Relaxed point defects in Cs2AgIn3F12 (R-3m)

Each is one defect in a periodic cell, named by the atoms that it adds and removes. Nearby atoms may have rearranged, and its site needn't be the most stable one. Unless it was free, the lattice is the bulk crystal's, which may come from another functional.

One Ag vacancy (Ag3Cs8F48In12, charge -1), relaxed in r2SCAN:
71
Lattice="0 9.2252 6.1195 7.9892 -4.6126 6.1195 7.9892 4.6126 -6.1195" pbc="T T T"
F 8 6.37 -3.7
F 6.475 3.747 -3.638
F 9.525 3.722 -3.606
F 7.956 2.653 -1.316
F 6.302 5.66 -1.342
F 9.664 5.668 -1.342
Cs 11.544 2.541 -0.981
Cs 4.438 2.556 -0.971
Cs 8.01 8.692 -0.949
Ag 7.993 0.004 0.019
Ag 11.978 6.907 -0.004
Cs 7.988 4.636 0.818
F 2.697 1.466 0.936
F 13.304 1.519 0.935
F 9.804 1.193 1.039
F 11.809 4.736 1.017
F 4.182 4.757 1.021
F 5.922 7.89 1.041
F 7.991 10.746 0.971
F 6.156 1.163 1.051
F 10.075 7.9 1.054
In 2.003 1.157 2.776
In 13.987 1.173 2.773
F 2.415 6.016 2.837
F 13.546 6.036 2.828
In 7.983 11.529 2.804
F 6.389 -0.929 2.948
F 9.583 -0.927 2.899
F 5.51 3.179 2.935
F 10.464 3.182 2.941
F 7.994 7.474 2.902
F 3.989 8.751 2.934
In 3.971 4.62 3.045
In 12.011 4.615 3.041
F 11.979 8.802 2.95
In 5.972 1.126 3.08
In 10.001 1.128 3.068
F 2.391 3.238 3.129
F 13.608 3.252 3.145
In 5.983 8.096 3.067
In 10.002 8.097 3.082
F 12.001 0.499 3.224
F 7.986 1.739 3.221
F 5.515 6.044 3.243
F 10.472 6.046 3.229
F 6.385 10.155 3.209
In 7.989 -2.302 3.337
F 3.979 0.481 3.253
In 1.995 8.064 3.313
In 13.967 8.081 3.317
F 9.553 10.143 3.251
F 5.925 1.316 5.11
F 10.054 1.301 5.1
F 4.05 4.458 5.075
F 11.92 4.459 5.071
F 2.626 7.615 5.148
F 13.315 7.629 5.143
F 6.193 8.05 5.093
F 9.799 8.027 5.108
F 8.034 -1.537 5.174
Cs 7.988 4.635 5.29
Ag 11.989 2.299 6.102
Cs 7.984 0.486 7.096
Cs 11.552 6.633 7.083
Cs 4.447 6.659 7.068
F 6.242 3.703 7.438
F 9.713 3.674 7.432
F 7.961 6.593 7.454
F 7.978 2.836 9.705
F 6.474 5.487 9.804
F 9.505 5.481 9.763

One interstitial F atom (Ag4Cs8F49In12, charge -1), relaxed in r2SCAN:
73
Lattice="0 9.2252 6.1195 7.9892 -4.6126 6.1195 7.9892 4.6126 -6.1195" pbc="T T T"
F 6.515 3.761 -3.077
In 9.959 5.757 -3.071
F 9.576 3.684 -3.014
F 7.971 6.465 -3.035
F 7.963 2.306 -1.004
F 5.983 5.751 -1.014
F 9.988 5.786 -1.047
Cs 3.992 2.304 -0.826
Cs 11.978 2.383 -0.818
Cs 8.05 9.195 -0.816
Cs 8.028 4.647 0.899
F 1.92 1.107 1.026
F 6.064 1.099 1.02
F 9.993 1.191 1.048
F 13.975 1.197 1.046
F 4.001 4.699 1.015
F 6.024 8.068 1.042
F 11.985 4.74 1.087
F 10.11 8.033 1.089
F 8.04 11.504 1.058
F 10.03 5.801 2.904
F 13.932 5.783 2.92
F 11.991 9.173 2.927
F 9.468 -0.855 3.04
F 3.99 0.538 3.002
In 6.014 1.135 3.043
F 2.467 3.195 2.996
F 5.534 3.189 2.984
In 4.005 4.641 3.037
F 3.995 8.628 3.039
F 6.399 -0.938 3.099
F 11.984 0.381 3.084
In 10.019 1.177 3.078
In 13.948 1.178 3.076
F 8.004 1.834 3.093
F 10.562 3.184 3.1
F 13.371 3.173 3.103
In 11.974 4.813 3.13
F 2.408 6.015 3.098
F 5.61 6.012 3.075
F 8.045 7.587 3.082
In 10.164 7.977 3.132
In 13.811 7.963 3.138
In 6.03 8.091 3.072
F 9.458 10.013 3.121
F 6.324 10.19 3.086
In 7.997 11.492 3.087
F 11.983 6.917 3.846
F 8.009 -2.306 5.112
F 9.995 1.135 5.108
F 5.97 1.159 5.067
F 4.016 4.597 5.061
F 2.004 8.087 5.108
F 5.983 8.077 5.102
F 11.964 4.556 5.159
F 9.926 8.084 5.161
F 14.037 8.079 5.167
Cs 7.922 4.577 5.304
Ag 3.993 2.309 6.118
Ag 11.982 2.346 6.089
Ag 8.019 9.202 6.094
Ag 15.944 9.204 6.096
Cs 7.935 0.031 7.014
Cs 3.987 6.857 7.014
Cs 11.978 6.916 6.981
F 5.885 3.392 7.214
F 9.941 3.441 7.17
F 7.948 6.89 7.174
F 7.938 2.94 9.229
In 9.948 3.474 9.199
F 6.54 5.381 9.236
F 9.653 5.572 9.202
In 7.983 6.877 9.203

In in place of one Ag atom (Ag3Cs8F48In13, charge +2), relaxed in r2SCAN:
72
Lattice="0 9.2252 6.1195 7.9892 -4.6126 6.1195 7.9892 4.6126 -6.1195" pbc="T T T"
In 9.972 5.757 -2.955
In 7.993 2.322 -2.943
F 6.42 3.703 -2.876
F 9.572 3.7 -2.884
In 6.008 5.755 -2.948
F 7.989 6.437 -2.894
F 8.005 2.293 -0.927
F 5.992 5.783 -0.932
F 9.99 5.782 -0.94
Cs 4.24 2.447 -0.803
Cs 11.713 2.447 -0.801
Cs 7.987 8.912 -0.801
Ag 7.986 -0.001 0.001
Ag 3.997 6.918 -0.005
In 7.987 13.832 -0.003
F 6.047 1.046 1.043
Cs 7.989 4.613 0.99
F 3.938 4.715 1.039
F 12.044 4.713 1.038
F 5.865 8.088 1.049
F 10.114 8.082 1.046
F 1.547 0.887 1.103
F 14.428 0.884 1.11
F 9.94 1.025 1.051
F 7.991 12.049 1.114
F 3.951 0.54 2.881
F 12.031 0.529 2.9
F 2.447 3.148 2.866
F 13.532 3.145 2.873
F 10.437 3.194 2.948
F 7.988 7.44 2.949
F 6.482 10.149 2.899
F 9.501 10.146 2.885
F 5.541 3.196 2.954
In 5.987 1.139 3.057
In 9.994 1.137 3.063
In 3.984 4.612 3.053
In 11.995 4.609 3.051
In 5.984 8.084 3.062
In 9.992 8.08 3.058
F 6.481 -0.925 3.232
F 9.494 -0.925 3.248
F 7.99 1.784 3.159
F 5.544 6.025 3.161
F 10.436 6.022 3.161
F 2.446 6.075 3.228
F 13.539 6.067 3.222
F 3.949 8.686 3.236
F 12.029 8.676 3.242
F 7.985 -2.83 5.01
F 1.545 8.327 5.005
F 14.433 8.323 5.007
F 5.869 1.14 5.07
F 10.105 1.148 5.077
F 3.92 4.506 5.065
F 12.053 4.505 5.064
Cs 7.981 4.612 5.133
F 6.044 8.173 5.076
F 9.922 8.177 5.07
Ag 3.993 2.304 6.111
Cs 7.985 0.282 6.918
Cs 4.242 6.762 6.918
Cs 11.703 6.752 6.913
F 10.011 3.468 7.048
F 5.971 3.451 7.05
F 8.005 6.936 7.053
F 7.991 2.786 8.988
F 6.414 5.519 8.993
F 9.57 5.524 8.999
In 6.008 3.464 9.066
In 9.971 3.468 9.065
In 7.989 6.898 9.069

In in place of one Ag atom (Ag3Cs8F48In13, charge +1, atomic moments summing to 0.7 μB), relaxed in r2SCAN:
72
Lattice="0 9.2252 6.1195 7.9892 -4.6126 6.1195 7.9892 4.6126 -6.1195" pbc="T T T"
In 9.968 5.757 -2.954
In 7.996 2.325 -2.942
In 6.013 5.753 -2.948
F 7.989 6.472 -2.861
F 6.396 3.689 -2.835
F 9.6 3.685 -2.846
F 8.012 2.28 -0.916
F 5.99 5.795 -0.923
F 9.995 5.788 -0.928
Cs 4.197 2.424 -0.821
Cs 11.757 2.42 -0.815
Cs 7.978 8.964 -0.812
In 7.985 13.83 0.001
F 9.943 1.043 1.045
F 6.047 1.076 1.034
Cs 7.987 4.609 0.971
F 3.964 4.705 1.031
F 12.023 4.702 1.03
F 5.877 8.082 1.045
F 10.091 8.07 1.035
F 1.609 0.923 1.117
F 14.356 0.92 1.12
F 7.987 11.969 1.125
F 3.968 0.541 2.91
F 12.016 0.529 2.934
F 2.454 3.166 2.896
F 13.522 3.159 2.898
F 7.987 7.416 2.949
F 6.474 10.135 2.931
F 9.514 10.132 2.911
F 5.566 3.211 2.96
F 10.416 3.206 2.95
In 11.987 4.609 3.05
In 5.992 1.147 3.055
In 9.991 1.144 3.064
F 7.992 1.811 3.15
In 3.993 4.612 3.052
In 5.987 8.078 3.065
In 9.989 8.073 3.055
F 6.472 -0.91 3.199
F 9.502 -0.91 3.227
F 5.567 6.013 3.153
F 10.413 6.009 3.155
F 2.455 6.062 3.195
F 13.533 6.05 3.195
F 3.964 8.686 3.216
F 12.012 8.677 3.211
F 7.982 -2.762 4.998
F 1.607 8.287 4.994
F 14.369 8.283 4.996
F 5.894 1.154 5.075
F 10.081 1.168 5.085
F 3.944 4.52 5.072
F 12.031 4.516 5.069
F 6.047 8.141 5.086
F 9.922 8.149 5.074
Cs 7.981 4.611 5.151
Ag 3.993 2.303 6.109
Ag 11.985 2.306 6.116
Ag 7.986 9.221 6.122
Cs 7.982 0.229 6.932
Cs 4.194 6.782 6.936
Cs 11.75 6.78 6.923
F 5.963 3.445 7.038
F 10.017 3.473 7.038
F 8.011 6.94 7.044
F 7.992 2.754 8.95
F 6.387 5.534 8.956
F 9.597 5.54 8.972
In 6.011 3.464 9.064
In 9.967 3.47 9.064
In 7.989 6.894 9.069
